Relaxed structures: Fm-3m SrCl2(110) on I-42d ZnCN2(110)

3 cells of SrCl2(110) on 3 of ZnCN2(110), with [001] along [1-1-1]; the film is strained by +1.2% and −3.5% in the plane and +0.7% along its normal. The learned potential PET-MAD placed the film on the substrate, for up to three pairs of terminations. DFT then relaxed up to 6 Å on each side of the interface, with the rest of the substrate held and the rest of the film rigid, and the same atoms of each slab alone.

The interface (36 C, 48 Cl, 72 N, 24 Sr and 36 Zn atoms), relaxed in r2SCAN+rVV10:
216
Lattice="-2.7246 6.1467 0 -13.6229 -6.1467 0 0 0 50.4" pbc="T T F"
N -12.647 1.429 7.077
N -7.197 1.429 7.077
N -1.748 1.429 7.077
C -14.275 -4.321 7.304
C -11.551 1.826 7.304
C -6.102 1.826 7.304
N -13.116 -3.891 7.512
N -10.391 2.255 7.512
N -4.942 2.255 7.512
N -14.557 -0.874 7.828
N -9.108 -0.874 7.828
N -3.659 -0.874 7.828
Zn -13.021 -2.035 7.893
Zn -7.572 -2.035 7.893
Zn -4.847 4.112 7.893
Zn -11.581 -4.994 7.952
Zn -8.857 1.152 7.952
Zn -3.408 1.152 7.952
C -15.678 -1.209 8.181
C -10.229 -1.209 8.181
C -4.779 -1.209 8.181
N -11.334 -1.469 8.618
N -5.885 -1.469 8.618
N -3.16 4.678 8.618
N -11.38 -4.729 10.007
N -8.655 1.418 10.007
N -3.206 1.418 10.007
C -12.987 1.137 10.402
C -7.538 1.137 10.402
C -2.088 1.137 10.402
Zn -11.578 -1.175 10.602
Zn -6.129 -1.175 10.602
Zn -3.405 4.971 10.602
N -11.866 0.795 10.755
N -6.417 0.795 10.755
N -0.967 0.795 10.755
N -13.195 -2.3 10.85
N -7.746 -2.3 10.85
N -5.021 3.847 10.85
Zn -12.958 -4.306 11.094
Zn -10.234 1.841 11.094
Zn -4.785 1.841 11.094
C -14.302 -1.924 11.211
C -8.853 -1.924 11.211
C -6.128 4.223 11.211
N -15.405 -1.599 11.614
N -9.956 -1.599 11.614
N -4.506 -1.599 11.614
N -12.694 -4.532 13.082
N -9.97 1.614 13.082
N -4.52 1.614 13.082
C -11.579 -4.198 13.467
C -8.855 1.948 13.467
C -3.406 1.948 13.467
Zn -10.217 -1.816 13.599
Zn -4.768 -1.816 13.599
Zn -2.043 4.331 13.599
N -10.465 -3.813 13.801
N -7.74 2.333 13.801
N -2.291 2.333 13.801
N -11.827 -0.74 13.956
N -6.378 -0.74 13.956
N -3.654 5.407 13.956
Zn -11.579 1.258 14.158
Zn -6.13 1.257 14.158
Zn -0.681 1.258 14.158
C -12.942 -1.125 14.29
C -7.493 -1.125 14.29
C -4.768 5.022 14.29
N -14.056 -1.459 14.675
N -8.607 -1.459 14.675
N -5.883 4.688 14.675
N -14.056 -4.688 16.155
N -11.332 1.459 16.155
N -5.883 1.459 16.155
C -12.942 -5.022 16.54
C -10.217 1.125 16.54
C -4.768 1.125 16.54
Zn -14.304 -1.258 16.673
Zn -8.855 -1.258 16.673
Zn -3.406 -1.257 16.673
N -14.552 0.74 16.874
N -9.103 0.74 16.874
N -3.654 0.74 16.874
N -10.465 -2.333 17.03
N -7.74 3.813 17.03
N -2.291 3.813 17.03
Zn -10.217 -4.331 17.231
Zn -7.493 1.816 17.231
Zn -2.043 1.816 17.231
C -11.579 -1.948 17.364
C -6.13 -1.948 17.364
C -3.406 4.198 17.364
N -12.694 -1.615 17.749
N -7.245 -1.614 17.749
N -4.52 4.532 17.749
N -12.688 1.608 19.227
N -7.18 1.574 19.201
N -1.767 1.621 19.231
C -14.281 -4.197 19.628
C -11.559 1.901 19.596
C -6.072 1.904 19.603
Zn -7.537 -1.879 19.725
Zn -4.785 4.291 19.739
Zn -12.963 -1.805 19.763
N -10.432 2.259 19.909
N -13.174 -3.813 19.989
N -9.141 -0.799 20.045
N -4.965 2.29 19.955
N -3.652 -0.761 20.096
N -14.591 -0.73 20.052
Zn -8.806 1.183 20.223
Zn -11.557 -4.904 20.308
Zn -3.351 1.212 20.338
C -15.706 -1.079 20.409
C -10.266 -1.102 20.423
C -4.786 -1.133 20.375
N -5.912 -1.453 20.715
N -11.391 -1.335 20.84
N -3.204 4.776 20.803
N -8.515 1.373 22.199
N -11.307 -4.708 22.322
N -3.03 1.417 22.329
C -7.409 1.072 22.631
Zn -6.217 -1.308 22.707
C -1.957 1.123 22.824
C -12.923 1.168 22.763
Zn -3.491 4.836 22.779
Zn -11.67 -1.219 22.885
N -7.824 -2.382 22.977
N -13.379 -2.204 22.95
N -6.307 0.699 23.006
N -5.04 3.701 23.098
Zn -12.944 -4.097 23.221
N -11.819 0.83 23.19
Zn -10.089 1.85 23.217
C -8.979 -2.101 23.334
N -0.872 0.761 23.297
C -14.475 -1.884 23.428
Zn -4.682 1.771 23.411
C -6.204 4.03 23.352
N -4.616 -1.851 23.662
N -10.098 -1.943 23.765
N -15.556 -1.614 23.904
Cl -4.075 1.069 25.548
Cl -9.367 1.711 25.484
Cl -12.463 -3.659 25.592
Sr -9.518 -3.771 25.922
Sr -2.715 6.012 25.929
Cl -13.425 -0.346 26.013
Sr -5.074 -1.76 26.153
Cl -7.872 -1.32 26.157
Cl -4.935 4.335 26.423
Cl -1.076 1.599 28.202
Cl -10.259 -2.39 28.387
Sr -13.091 -1.891 28.415
Cl -11.44 0.8 28.414
Sr -4.057 2.289 28.355
Cl -7.142 2.684 28.393
Cl -5.581 -0.219 28.546
Sr -8.606 0.164 28.456
Cl -2.304 4.701 28.513
Sr -9.478 -3.908 30.88
Cl -12.433 -3.402 30.88
Sr -4.937 -1.859 30.88
Cl -7.892 -1.353 30.88
Cl -13.789 -0.316 30.88
Sr -0.396 0.189 30.88
Cl -3.351 0.696 30.88
Cl -9.248 1.732 30.88
Cl -4.707 3.781 30.88
Cl -10.156 -2.365 33.357
Sr -13.111 -1.859 33.357
Cl -5.615 -0.316 33.357
Sr -8.57 0.189 33.357
Cl -11.525 0.696 33.358
Cl -1.075 1.732 33.357
Sr -4.029 2.238 33.357
Cl -6.984 2.745 33.358
Cl -2.443 4.793 33.358
Sr -9.478 -3.908 35.835
Cl -12.433 -3.402 35.835
Sr -4.937 -1.859 35.835
Cl -7.892 -1.353 35.835
Cl -13.789 -0.316 35.835
Sr -0.396 0.189 35.835
Cl -3.351 0.696 35.835
Cl -9.248 1.732 35.835
Cl -4.707 3.781 35.835
Cl -10.156 -2.365 38.312
Sr -13.111 -1.859 38.312
Cl -5.615 -0.316 38.312
Sr -8.57 0.189 38.312
Cl -11.525 0.696 38.313
Cl -1.075 1.732 38.312
Sr -4.029 2.238 38.312
Cl -6.984 2.745 38.313
Cl -2.443 4.793 38.313
Cl -13.801 -0.296 40.747
Cl -9.26 1.753 40.747
Cl -4.719 3.802 40.747
Cl -12.426 -3.417 40.751
Cl -7.885 -1.368 40.751
Cl -3.344 0.681 40.751
Sr -9.48 -3.904 40.885
Sr -4.939 -1.855 40.885
Sr -0.398 0.193 40.885
Sr -13.115 -1.855 43.037
Sr -8.574 0.194 43.037
Sr -4.033 2.243 43.037
Cl -10.17 -2.332 43.327
Cl -5.629 -0.283 43.327
Cl -11.517 0.678 43.328
Cl -1.088 1.766 43.327
Cl -6.976 2.727 43.328
Cl -2.435 4.776 43.328

The strained slab of Fm-3m SrCl2(110) alone (48 Cl and 24 Sr atoms), relaxed in r2SCAN+rVV10:
72
Lattice="-2.7246 6.1467 0 -13.6229 -6.1467 0 0 0 30.72" pbc="T T F"
Cl -12.433 -3.434 6.628
Cl -7.889 -1.384 6.628
Cl -13.807 -0.295 6.629
Cl -3.35 0.664 6.626
Cl -9.27 1.753 6.628
Cl -4.727 3.803 6.631
Sr -9.488 -3.918 6.917
Sr -4.948 -1.866 6.919
Sr -0.406 0.182 6.92
Sr -13.117 -1.868 9.071
Sr -8.578 0.18 9.07
Sr -4.037 2.23 9.071
Cl -10.173 -2.36 9.209
Cl -5.633 -0.308 9.211
Cl -11.524 0.671 9.207
Cl -1.093 1.741 9.212
Cl -6.984 2.717 9.207
Cl -2.44 4.766 9.208
Sr -9.484 -3.921 11.645
Cl -12.439 -3.415 11.645
Sr -4.943 -1.872 11.645
Cl -7.898 -1.366 11.645
Cl -13.795 -0.329 11.645
Sr -0.402 0.177 11.645
Cl -3.357 0.683 11.645
Cl -9.254 1.72 11.645
Cl -4.713 3.769 11.645
Cl -10.163 -2.378 14.123
Sr -13.117 -1.872 14.123
Cl -5.622 -0.329 14.123
Sr -8.576 0.177 14.123
Cl -11.531 0.683 14.123
Cl -1.081 1.72 14.123
Sr -4.035 2.226 14.123
Cl -6.99 2.732 14.123
Cl -2.449 4.781 14.123
Sr -9.484 -3.921 16.6
Cl -12.439 -3.415 16.601
Sr -4.943 -1.872 16.6
Cl -7.898 -1.366 16.601
Cl -13.795 -0.329 16.6
Sr -0.402 0.177 16.6
Cl -3.357 0.683 16.601
Cl -9.254 1.72 16.6
Cl -4.713 3.769 16.6
Cl -10.163 -2.378 19.078
Sr -13.117 -1.872 19.078
Cl -5.622 -0.329 19.078
Sr -8.576 0.177 19.078
Cl -11.531 0.683 19.078
Cl -1.081 1.72 19.078
Sr -4.035 2.226 19.078
Cl -6.99 2.732 19.078
Cl -2.449 4.781 19.078
Cl -12.432 -3.429 21.516
Cl -7.891 -1.381 21.516
Cl -13.807 -0.308 21.513
Cl -3.35 0.668 21.516
Cl -9.266 1.74 21.513
Cl -4.726 3.789 21.513
Sr -9.486 -3.917 21.65
Sr -4.945 -1.868 21.65
Sr -0.404 0.181 21.65
Sr -13.121 -1.867 23.803
Sr -8.58 0.181 23.803
Sr -4.039 2.23 23.803
Cl -10.176 -2.344 24.092
Cl -5.635 -0.295 24.092
Cl -11.523 0.665 24.094
Cl -1.094 1.753 24.092
Cl -6.982 2.714 24.094
Cl -2.441 4.763 24.094
